Relaxed structures: Si0.65625Ge0.21875Sn0.125/Ge on Si0.65625Ge0.21875Sn0.125(001)

Each layer is strained to the substrate's lattice, and an alloy is one quasirandom cell.

Bulk Si0.65625Ge0.21875Sn0.125, strained in its (001) plane (7 Ge, 21 Si and 4 Sn atoms), relaxed in r2SCAN+rVV10:
32
Lattice="7.9436 0 0 0 7.9436 0 0 0 11.2198" pbc="T T T"
Ge 3.973 3.967 0.704
Sn 3.973 7.942 0.696
Sn 0.003 0.089 0.84
Si 0.003 3.889 0.84
Si 5.98 3.944 2.128
Si 1.967 3.953 2.129
Si 2.026 0.008 2.345
Si 5.921 0.013 2.344
Si 1.995 5.897 3.526
Si 5.951 5.896 3.526
Si 1.986 2.039 3.564
Si 5.958 2.038 3.564
Si 3.975 2.135 4.824
Si 3.969 5.805 4.825
Si 7.939 2.009 4.933
Ge 0.005 5.933 4.933
Sn 3.97 0.013 6.213
Si 7.943 0.026 6.295
Si 7.943 3.945 6.316
Si 3.97 3.954 6.269
Si 2.003 3.933 7.609
Si 5.937 3.979 7.606
Ge 1.9 0.052 7.753
Ge 6.04 7.939 7.75
Ge 2.073 5.886 9
Si 5.867 5.884 8.995
Si 1.994 2.072 9.085
Ge 5.948 2.069 9.087
Si 3.945 2.085 10.432
Si 3.997 5.856 10.416
Ge 0.03 2.129 10.486
Sn 7.916 5.833 10.482

Bulk Ge, strained in its (001) plane (Ge), relaxed in r2SCAN+rVV10:
{"group": "I4_1/amd", "origin": 2, "cell": {"a": 3.972, "c": 5.677}, "sites": [["Ge", "4a", 0, 0.25, 0.875]]}

A superlattice of the two layers (57 Ge, 33 Si and 6 Sn atoms), relaxed in r2SCAN:
96
Lattice="7.9436 0 0 0 7.9436 0 0 0 33.8599" pbc="T T T"
Si 7.942 3.977 0.748
Sn 3.971 0.005 0.815
Ge 3.97 3.966 0.81
Sn 7.942 7.941 0.816
Si 1.923 3.97 2.141
Si 6.017 3.974 2.142
Si 1.984 0.004 2.386
Si 5.957 7.942 2.386
Si 1.946 2.049 3.577
Si 5.994 2.049 3.568
Si 1.979 5.896 3.561
Si 5.962 5.895 3.573
Si 3.975 2.142 4.801
Si 3.964 5.803 4.848
Si 7.936 2.015 4.976
Ge 0.006 5.932 4.98
Sn 3.968 0.026 6.22
Si 7.942 0.029 6.327
Si 3.969 3.945 6.277
Si 7.942 3.946 6.353
Si 2.007 3.928 7.629
Si 5.932 3.976 7.625
Ge 1.901 0.057 7.776
Ge 6.038 7.941 7.773
Ge 2.071 5.882 9.02
Si 5.867 5.879 9.014
Si 1.993 2.077 9.109
Ge 5.95 2.073 9.11
Si 3.944 2.086 10.443
Si 3.998 5.852 10.427
Ge 0.031 2.143 10.519
Sn 7.914 5.817 10.514
Ge 3.974 3.964 11.929
Sn 3.974 7.941 11.913
Sn 0.004 0.091 12.068
Si 0.004 3.887 12.128
Si 5.943 3.939 13.388
Si 2.007 3.951 13.39
Si 2.034 0.007 13.56
Si 5.916 0.02 13.558
Si 5.925 5.917 14.749
Si 2.023 2.016 14.806
Si 5.925 2.017 14.815
Si 2.023 5.916 14.761
Si 0.004 2.007 16.095
Ge 0 5.927 16.091
Si 3.977 5.923 16.109
Si 3.972 2.013 16.156
Ge 0.002 0.023 17.469
Ge 0.002 3.94 17.517
Ge 3.974 3.978 17.525
Ge 3.974 7.93 17.466
Ge 1.986 3.969 18.938
Ge 5.962 3.967 18.938
Ge 1.989 7.94 18.903
Ge 5.96 7.942 18.903
Ge 1.993 1.975 20.342
Ge 5.955 1.975 20.344
Ge 1.981 5.962 20.341
Ge 5.967 5.962 20.34
Ge 0.002 1.98 21.762
Ge 3.973 1.98 21.77
Ge 0.001 5.961 21.77
Ge 3.974 5.959 21.758
Ge 0.001 0.001 23.19
Ge 0.001 3.969 23.189
Ge 3.973 3.973 23.188
Ge 3.973 7.939 23.187
Ge 1.988 -0.001 24.607
Ge 5.958 0 24.607
Ge 1.987 3.972 24.617
Ge 5.958 3.972 24.617
Ge 1.988 1.977 26.036
Ge 5.957 1.977 26.036
Ge 1.986 5.966 26.036
Ge 5.958 5.966 26.036
Ge 0 1.973 27.457
Ge 3.972 1.974 27.461
Ge 0 5.97 27.458
Ge 3.972 5.972 27.459
Ge -0.001 0 28.908
Ge 3.971 0.001 28.912
Ge 0 3.972 28.853
Ge 3.971 3.974 28.856
Ge 1.984 0 30.345
Ge 5.958 0 30.345
Ge 1.984 3.972 30.265
Ge 5.958 3.973 30.265
Ge 1.982 2.025 31.729
Ge 5.959 2.025 31.728
Ge 1.985 5.92 31.729
Ge 5.956 5.92 31.73
Ge 3.971 2.077 33.14
Ge -0.001 5.856 33.147
Ge 3.97 5.866 33.15
Ge 7.941 2.091 33.153
